Relaxed structures from a DFT study of atomic H adsorbed on Ru(10-15) precovered with 13.3 O per nm²

They can include metastable forms and reference structures, such as a clean host or a free molecule. Learned potentials proposed many of the starting structures, and made any amorphous part.

A slab (HO18Ru80), relaxed in rev-vdW-DF2 with the first 40 atoms held:
99
Lattice="12.5651 0 0 -1.1695 10.7792 0 0 0 22.5" pbc="T T F"
Ru 6.883 0.747 6
Ru 6.591 3.442 6
Ru 6.299 6.136 6
Ru 6.006 8.831 6
Ru 0.308 0.034 6.134
Ru 0.016 2.728 6.134
Ru -0.276 5.423 6.134
Ru -0.569 8.118 6.134
Ru 4.544 1.856 6.804
Ru 4.252 4.551 6.804
Ru 3.96 7.246 6.804
Ru 3.667 9.941 6.804
Ru 10.535 1.143 6.937
Ru 10.242 3.838 6.937
Ru 9.95 6.533 6.937
Ru 9.657 9.227 6.937
Ru 2.498 0.271 7.607
Ru 2.205 2.966 7.607
Ru 1.913 5.661 7.607
Ru 1.621 8.355 7.607
Ru 8.196 2.252 7.741
Ru 7.903 4.947 7.741
Ru 7.611 7.642 7.741
Ru 7.318 10.337 7.741
Ru 0.159 1.381 8.411
Ru -0.134 4.075 8.411
Ru -0.426 6.77 8.411
Ru -0.718 9.465 8.411
Ru 6.149 0.667 8.544
Ru 5.857 3.362 8.544
Ru 5.564 6.057 8.544
Ru 5.272 8.752 8.544
Ru 10.385 2.49 9.214
Ru 10.092 5.185 9.214
Ru 9.8 7.88 9.214
Ru 9.508 10.574 9.214
Ru 3.81 1.777 9.348
Ru 3.518 4.471 9.348
Ru 3.225 7.166 9.348
Ru 2.933 9.861 9.348
Ru 8.334 0.904 10.008
Ru 8.069 3.612 9.993
Ru 7.777 6.299 9.98
Ru 7.49 8.977 9.993
Ru 1.76 0.214 10.125
Ru 1.471 2.871 10.119
Ru 1.175 5.6 10.116
Ru 0.874 8.264 10.095
Ru 5.687 4.7 10.826
Ru 5.4 7.409 10.822
Ru 11.991 1.301 10.904
Ru 5.951 1.994 10.851
Ru 11.7 4.007 10.943
Ru 11.387 6.684 10.911
Ru 11.121 9.384 10.947
Ru 5.065 10.115 10.853
Ru 3.654 3.107 11.644
Ru 3.08 8.519 11.639
Ru 4.005 0.439 11.674
Ru 3.36 5.825 11.684
Ru 9.734 2.426 11.786
Ru 9.386 5.123 11.802
Ru 9.098 7.79 11.807
Ru 8.857 10.494 11.781
Ru 1.265 4.301 12.344
Ru 0.938 6.885 12.365
Ru 0.691 9.594 12.352
Ru 1.512 1.516 12.478
Ru 7.288 3.521 12.515
Ru 6.7 8.909 12.517
Ru 7.64 0.83 12.626
Ru 6.927 6.205 12.576
O 9.571 1.035 13.207
Ru 11.908 2.773 13.234
O 9.12 3.742 13.198
O 8.774 6.403 13.218
O 8.537 9.084 13.2
Ru 11.062 10.608 13.244
O 2.855 0.263 13.299
O 2.512 3.074 13.277
Ru 5.041 4.736 13.349
Ru 11.629 5.342 13.277
Ru 4.771 7.242 13.35
Ru 11.325 8.067 13.288
O 1.923 8.331 13.284
Ru 5.3 1.988 13.504
Ru 4.425 9.981 13.502
H 0.954 5.573 13.678
O 3.362 5.821 13.736
O 7.156 2.217 14.007
O 6.288 10.152 14.008
O 0.44 1.413 14.207
O 6.075 6.112 14.439
O 11.111 6.673 14.565
O 4.996 0.549 14.715
O 4.794 3.393 14.683
O 11.548 3.914 14.654
O 4.237 8.5 14.683
O 11.034 9.425 14.682

A slab (HO18Ru80), relaxed in rev-vdW-DF2 with the first 40 atoms held:
99
Lattice="12.5651 0 0 -1.1695 10.7792 0 0 0 22.5" pbc="T T F"
Ru 6.883 0.747 6
Ru 6.591 3.442 6
Ru 6.299 6.136 6
Ru 6.006 8.831 6
Ru 0.308 0.034 6.134
Ru 0.016 2.728 6.134
Ru -0.276 5.423 6.134
Ru -0.569 8.118 6.134
Ru 4.544 1.856 6.804
Ru 4.252 4.551 6.804
Ru 3.96 7.246 6.804
Ru 3.667 9.941 6.804
Ru 10.535 1.143 6.937
Ru 10.242 3.838 6.937
Ru 9.95 6.533 6.937
Ru 9.657 9.227 6.937
Ru 2.498 0.271 7.607
Ru 2.205 2.966 7.607
Ru 1.913 5.661 7.607
Ru 1.621 8.355 7.607
Ru 8.196 2.252 7.741
Ru 7.903 4.947 7.741
Ru 7.611 7.642 7.741
Ru 7.318 10.337 7.741
Ru 0.159 1.381 8.411
Ru -0.134 4.075 8.411
Ru -0.426 6.77 8.411
Ru -0.718 9.465 8.411
Ru 6.149 0.667 8.544
Ru 5.857 3.362 8.544
Ru 5.564 6.057 8.544
Ru 5.272 8.752 8.544
Ru 10.385 2.49 9.214
Ru 10.092 5.185 9.214
Ru 9.8 7.88 9.214
Ru 9.508 10.574 9.214
Ru 3.81 1.777 9.348
Ru 3.518 4.471 9.348
Ru 3.225 7.166 9.348
Ru 2.933 9.861 9.348
Ru 8.358 0.901 9.988
Ru 8.047 3.598 10.003
Ru 7.772 6.298 10.018
Ru 7.462 8.99 9.986
Ru 1.771 0.156 10.122
Ru 1.472 2.923 10.121
Ru 1.186 5.547 10.127
Ru 0.883 8.312 10.118
Ru 5.943 2.029 10.848
Ru 5.37 7.406 10.813
Ru 5.104 10.078 10.833
Ru 11.994 1.3 10.935
Ru 11.688 3.994 10.888
Ru 5.683 4.698 10.86
Ru 11.413 6.693 10.941
Ru 11.108 9.386 10.889
Ru 3.993 0.431 11.652
Ru 3.709 3.139 11.664
Ru 3.401 5.809 11.656
Ru 3.111 8.515 11.683
Ru 9.718 2.402 11.776
Ru 9.434 5.113 11.772
Ru 9.142 7.811 11.783
Ru 8.829 10.498 11.783
Ru 1.582 1.533 12.346
Ru 1 6.939 12.354
Ru 7.57 0.8 12.518
Ru 1.193 4.216 12.499
Ru 0.627 9.612 12.524
Ru 7.35 3.525 12.622
Ru 7.028 6.234 12.624
Ru 6.721 8.948 12.557
Ru 12.193 0.052 13.232
O 9.419 0.996 13.196
Ru 11.918 2.558 13.227
O 9.278 3.727 13.203
Ru 11.61 5.451 13.234
O 8.924 6.418 13.196
Ru 11.346 7.959 13.238
O 8.624 9.135 13.216
O 2.857 0.354 13.293
O 2.555 2.983 13.281
O 2.251 5.715 13.276
O 1.981 8.368 13.329
Ru 4.741 7.364 13.434
Ru 4.493 9.998 13.375
Ru 5.302 1.923 13.512
Ru 4.989 4.626 13.543
O 7.171 2.07 14.003
O 6.852 4.838 14.037
O 6.588 7.622 14.033
O 0.155 4.102 14.242
O -0.425 9.504 14.257
H 4.247 8.609 14.549
O 5.177 0.365 14.716
O 11.972 1.296 14.663
O 4.359 6.025 14.7
O 11.44 6.696 14.671
O 4.665 3.194 14.769

A slab (HO18Ru80), relaxed in rev-vdW-DF2 with the first 40 atoms held:
99
Lattice="12.5651 0 0 -1.1695 10.7792 0 0 0 22.5" pbc="T T F"
Ru 6.883 0.747 6
Ru 6.591 3.442 6
Ru 6.299 6.136 6
Ru 6.006 8.831 6
Ru 0.308 0.034 6.134
Ru 0.016 2.728 6.134
Ru -0.276 5.423 6.134
Ru -0.569 8.118 6.134
Ru 4.544 1.856 6.804
Ru 4.252 4.551 6.804
Ru 3.96 7.246 6.804
Ru 3.667 9.941 6.804
Ru 10.535 1.143 6.937
Ru 10.242 3.838 6.937
Ru 9.95 6.533 6.937
Ru 9.657 9.227 6.937
Ru 2.498 0.271 7.607
Ru 2.205 2.966 7.607
Ru 1.913 5.661 7.607
Ru 1.621 8.355 7.607
Ru 8.196 2.252 7.741
Ru 7.903 4.947 7.741
Ru 7.611 7.642 7.741
Ru 7.318 10.337 7.741
Ru 0.159 1.381 8.411
Ru -0.134 4.075 8.411
Ru -0.426 6.77 8.411
Ru -0.718 9.465 8.411
Ru 6.149 0.667 8.544
Ru 5.857 3.362 8.544
Ru 5.564 6.057 8.544
Ru 5.272 8.752 8.544
Ru 10.385 2.49 9.214
Ru 10.092 5.185 9.214
Ru 9.8 7.88 9.214
Ru 9.508 10.574 9.214
Ru 3.81 1.777 9.348
Ru 3.518 4.471 9.348
Ru 3.225 7.166 9.348
Ru 2.933 9.861 9.348
Ru 8.357 0.9 9.995
Ru 8.052 3.598 10.006
Ru 7.776 6.305 9.991
Ru 7.458 8.985 9.969
Ru 1.767 0.157 10.12
Ru 1.469 2.921 10.122
Ru 1.179 5.548 10.119
Ru 0.878 8.309 10.117
Ru 5.953 2.026 10.844
Ru 5.668 4.688 10.83
Ru 5.084 10.099 10.839
Ru 11.992 1.298 10.938
Ru 11.69 3.993 10.89
Ru 11.411 6.694 10.941
Ru 5.375 7.397 10.854
Ru 11.102 9.384 10.893
Ru 4.001 0.432 11.662
Ru 3.715 3.14 11.667
Ru 3.409 5.801 11.655
Ru 3.105 8.527 11.653
Ru 9.72 2.406 11.779
Ru 9.43 5.12 11.778
Ru 9.118 7.814 11.795
Ru 8.823 10.49 11.791
Ru 1.582 1.531 12.345
Ru 1.003 6.929 12.353
Ru 7.555 0.804 12.539
Ru 1.193 4.219 12.503
Ru 6.712 8.935 12.492
Ru 0.623 9.611 12.52
Ru 7.349 3.528 12.626
Ru 7.006 6.211 12.557
Ru 12.19 0.05 13.232
O 9.415 0.996 13.194
Ru 11.919 2.554 13.228
O 9.279 3.729 13.206
Ru 11.608 5.45 13.232
O 8.875 6.424 13.199
Ru 11.339 7.957 13.236
O 8.551 9.124 13.238
O 2.852 0.351 13.292
O 2.553 2.979 13.28
O 2.258 5.711 13.282
O 1.983 8.367 13.301
Ru 4.759 7.347 13.433
Ru 4.513 10.007 13.415
Ru 5.304 1.932 13.517
Ru 5.01 4.658 13.518
H 6.574 7.55 13.736
O 7.172 2.082 14.014
O 6.871 4.877 14.034
O 0.149 4.103 14.243
O -0.429 9.499 14.253
O 5.138 0.463 14.743
O 11.964 1.295 14.664
O 4.672 3.231 14.748
O 4.422 6.011 14.743
O 11.398 6.693 14.668
O 4.4 8.681 14.768

A slab (HO18Ru80), relaxed in rev-vdW-DF2 with the first 40 atoms held:
99
Lattice="12.5651 0 0 -1.1695 10.7792 0 0 0 22.5" pbc="T T F"
Ru 6.883 0.747 6
Ru 6.591 3.442 6
Ru 6.299 6.136 6
Ru 6.006 8.831 6
Ru 0.308 0.034 6.134
Ru 0.016 2.728 6.134
Ru -0.276 5.423 6.134
Ru -0.569 8.118 6.134
Ru 4.544 1.856 6.804
Ru 4.252 4.551 6.804
Ru 3.96 7.246 6.804
Ru 3.667 9.941 6.804
Ru 10.535 1.143 6.937
Ru 10.242 3.838 6.937
Ru 9.95 6.533 6.937
Ru 9.657 9.227 6.937
Ru 2.498 0.271 7.607
Ru 2.205 2.966 7.607
Ru 1.913 5.661 7.607
Ru 1.621 8.355 7.607
Ru 8.196 2.252 7.741
Ru 7.903 4.947 7.741
Ru 7.611 7.642 7.741
Ru 7.318 10.337 7.741
Ru 0.159 1.381 8.411
Ru -0.134 4.075 8.411
Ru -0.426 6.77 8.411
Ru -0.718 9.465 8.411
Ru 6.149 0.667 8.544
Ru 5.857 3.362 8.544
Ru 5.564 6.057 8.544
Ru 5.272 8.752 8.544
Ru 10.385 2.49 9.214
Ru 10.092 5.185 9.214
Ru 9.8 7.88 9.214
Ru 9.508 10.574 9.214
Ru 3.81 1.777 9.348
Ru 3.518 4.471 9.348
Ru 3.225 7.166 9.348
Ru 2.933 9.861 9.348
Ru 8.366 0.896 9.998
Ru 8.048 3.6 10.007
Ru 7.795 6.282 9.975
Ru 7.484 9.017 9.953
Ru 1.76 0.158 10.117
Ru 1.463 2.921 10.126
Ru 1.172 5.552 10.12
Ru 0.87 8.306 10.115
Ru 5.339 7.41 10.835
Ru 5.098 10.09 10.834
Ru 11.991 1.298 10.939
Ru 5.939 2.03 10.853
Ru 11.688 3.996 10.89
Ru 5.657 4.676 10.851
Ru 11.416 6.694 10.948
Ru 11.106 9.383 10.897
H 7.203 7.607 11.235
Ru 3.972 0.438 11.638
Ru 3.386 5.79 11.648
Ru 3.704 3.136 11.663
Ru 3.095 8.526 11.652
Ru 9.712 2.403 11.779
Ru 9.427 5.116 11.785
Ru 9.141 7.816 11.823
Ru 8.82 10.494 11.805
Ru 1.579 1.528 12.347
Ru 1.016 6.937 12.369
Ru 7.561 0.825 12.535
Ru 1.189 4.229 12.505
Ru 0.637 9.613 12.532
Ru 6.97 6.181 12.569
Ru 6.653 8.924 12.623
Ru 7.334 3.522 12.655
Ru 12.196 0.052 13.238
O 9.409 1.005 13.203
Ru 11.915 2.558 13.227
O 9.267 3.724 13.207
Ru 11.604 5.457 13.239
O 8.828 6.414 13.207
Ru 11.345 7.963 13.238
O 8.569 9.124 13.248
O 2.869 0.361 13.295
O 2.544 2.981 13.277
O 2.275 5.708 13.294
O 2.015 8.382 13.333
Ru 4.794 7.406 13.386
Ru 4.517 9.966 13.375
Ru 5.292 1.91 13.512
Ru 5.004 4.647 13.508
O 7.159 2.071 14.039
O 6.862 4.885 14.067
O 0.143 4.105 14.245
O -0.419 9.501 14.259
O 5.768 8.808 14.463
O 5.184 0.367 14.713
O 11.964 1.296 14.665
O 4.666 3.229 14.731
O 4.545 6.132 14.707
O 11.384 6.697 14.672

A slab (HO18Ru80), relaxed in rev-vdW-DF2 with the first 40 atoms held:
99
Lattice="12.5651 0 0 -1.1695 10.7792 0 0 0 22.5" pbc="T T F"
Ru 6.883 0.747 6
Ru 6.591 3.442 6
Ru 6.299 6.136 6
Ru 6.006 8.831 6
Ru 0.308 0.034 6.134
Ru 0.016 2.728 6.134
Ru -0.276 5.423 6.134
Ru -0.569 8.118 6.134
Ru 4.544 1.856 6.804
Ru 4.252 4.551 6.804
Ru 3.96 7.246 6.804
Ru 3.667 9.941 6.804
Ru 10.535 1.143 6.937
Ru 10.242 3.838 6.937
Ru 9.95 6.533 6.937
Ru 9.657 9.227 6.937
Ru 2.498 0.271 7.607
Ru 2.205 2.966 7.607
Ru 1.913 5.661 7.607
Ru 1.621 8.355 7.607
Ru 8.196 2.252 7.741
Ru 7.903 4.947 7.741
Ru 7.611 7.642 7.741
Ru 7.318 10.337 7.741
Ru 0.159 1.381 8.411
Ru -0.134 4.075 8.411
Ru -0.426 6.77 8.411
Ru -0.718 9.465 8.411
Ru 6.149 0.667 8.544
Ru 5.857 3.362 8.544
Ru 5.564 6.057 8.544
Ru 5.272 8.752 8.544
Ru 10.385 2.49 9.214
Ru 10.092 5.185 9.214
Ru 9.8 7.88 9.214
Ru 9.508 10.574 9.214
Ru 3.81 1.777 9.348
Ru 3.518 4.471 9.348
Ru 3.225 7.166 9.348
Ru 2.933 9.861 9.348
Ru 8.334 0.905 10.006
Ru 8.057 3.608 9.996
Ru 7.764 6.287 9.993
Ru 7.474 8.989 10.015
Ru 1.762 0.211 10.129
Ru 1.475 2.868 10.123
Ru 1.181 5.593 10.145
Ru 0.877 8.267 10.096
Ru 5.953 1.994 10.842
Ru 5.374 7.414 10.823
Ru 11.983 1.301 10.9
Ru 11.701 3.997 10.933
Ru 5.667 4.698 10.853
Ru 11.395 6.684 10.903
Ru 11.115 9.381 10.938
Ru 5.077 10.107 10.86
Ru 3.379 5.835 11.59
Ru 3.988 0.444 11.672
Ru 3.672 3.136 11.665
Ru 3.111 8.489 11.662
Ru 9.723 2.427 11.795
Ru 9.407 5.117 11.804
Ru 9.119 7.798 11.799
Ru 8.851 10.498 11.783
Ru 1.273 4.327 12.384
Ru 0.967 6.857 12.396
Ru 0.68 9.581 12.35
Ru 1.495 1.508 12.482
Ru 7.266 3.547 12.526
Ru 6.974 6.167 12.532
Ru 7.638 0.829 12.613
Ru 6.711 8.901 12.601
O 9.562 1.037 13.215
Ru 11.902 2.774 13.231
O 9.119 3.744 13.208
O 8.82 6.389 13.215
O 8.599 9.108 13.2
Ru 11.056 10.601 13.241
O 2.839 0.254 13.294
O 2.491 3.062 13.276
Ru 11.617 5.353 13.275
Ru 11.341 8.046 13.294
O 1.903 8.332 13.288
Ru 4.974 4.666 13.39
Ru 5.287 1.97 13.507
Ru 4.629 7.307 13.478
Ru 4.379 10.028 13.539
H 1.46 5.627 13.624
O 7.145 2.216 13.994
O 6.501 7.435 13.983
O 6.242 10.216 14.024
O 0.431 1.411 14.21
O 11.287 6.677 14.622
O 4.727 3.331 14.72
O 11.665 3.946 14.658
O 4.227 5.868 14.668
O 3.984 8.595 14.728
O 11.095 9.427 14.682
O 4.928 0.587 14.755

A slab (O18Ru80), relaxed in rev-vdW-DF2 with the first 40 atoms held:
98
Lattice="12.5651 0 0 -1.1695 10.7792 0 0 0 22.5" pbc="T T F"
Ru 6.883 0.747 6
Ru 6.591 3.442 6
Ru 6.299 6.136 6
Ru 6.006 8.831 6
Ru 0.308 0.034 6.134
Ru 0.016 2.728 6.134
Ru -0.276 5.423 6.134
Ru -0.569 8.118 6.134
Ru 4.544 1.856 6.804
Ru 4.252 4.551 6.804
Ru 3.96 7.246 6.804
Ru 3.667 9.941 6.804
Ru 10.535 1.143 6.937
Ru 10.242 3.838 6.937
Ru 9.95 6.533 6.937
Ru 9.657 9.227 6.937
Ru 2.498 0.271 7.607
Ru 2.205 2.966 7.607
Ru 1.913 5.661 7.607
Ru 1.621 8.355 7.607
Ru 8.196 2.252 7.741
Ru 7.903 4.947 7.741
Ru 7.611 7.642 7.741
Ru 7.318 10.337 7.741
Ru 0.159 1.381 8.411
Ru -0.134 4.075 8.411
Ru -0.426 6.77 8.411
Ru -0.718 9.465 8.411
Ru 6.149 0.667 8.544
Ru 5.857 3.362 8.544
Ru 5.564 6.057 8.544
Ru 5.272 8.752 8.544
Ru 10.385 2.49 9.214
Ru 10.092 5.185 9.214
Ru 9.8 7.88 9.214
Ru 9.508 10.574 9.214
Ru 3.81 1.777 9.348
Ru 3.518 4.471 9.348
Ru 3.225 7.166 9.348
Ru 2.933 9.861 9.348
Ru 8.356 0.901 9.99
Ru 8.044 3.601 10.004
Ru 7.769 6.3 10.024
Ru 7.462 8.991 9.979
Ru 1.77 0.154 10.122
Ru 1.471 2.922 10.121
Ru 1.182 5.55 10.128
Ru 0.878 8.31 10.119
Ru 5.371 7.416 10.809
Ru 5.104 10.077 10.828
Ru 11.994 1.298 10.935
Ru 5.943 2.034 10.854
Ru 11.685 3.994 10.89
Ru 5.686 4.699 10.864
Ru 11.416 6.695 10.944
Ru 11.11 9.384 10.891
Ru 3.994 0.436 11.656
Ru 3.707 3.139 11.661
Ru 3.394 5.805 11.654
Ru 3.098 8.518 11.656
Ru 9.711 2.404 11.775
Ru 9.43 5.113 11.772
Ru 9.141 7.813 11.784
Ru 8.83 10.499 11.782
Ru 1.582 1.53 12.346
Ru 1.012 6.949 12.367
Ru 7.559 0.797 12.522
Ru 1.188 4.21 12.496
Ru 0.645 9.597 12.537
Ru 7.35 3.535 12.636
Ru 6.715 8.947 12.57
Ru 7 6.26 12.659
Ru 12.203 0.044 13.229
O 9.409 0.998 13.193
Ru 11.915 2.549 13.227
O 9.277 3.73 13.205
Ru 11.608 5.451 13.231
O 8.903 6.413 13.191
Ru 11.352 7.959 13.241
O 8.627 9.138 13.214
O 2.859 0.352 13.297
O 2.552 2.98 13.275
O 2.247 5.704 13.277
Ru 4.488 9.968 13.344
Ru 4.736 7.388 13.36
O 2.052 8.371 13.352
Ru 5.298 1.931 13.526
Ru 4.983 4.614 13.547
O 7.166 2.072 14.012
O 6.842 4.841 14.058
O 6.574 7.67 14.078
O 0.148 4.098 14.238
O -0.416 9.504 14.263
O 4.374 6.102 14.647
O 5.215 0.299 14.694
O 11.962 1.288 14.661
O 11.431 6.692 14.672
O 4.621 3.193 14.757
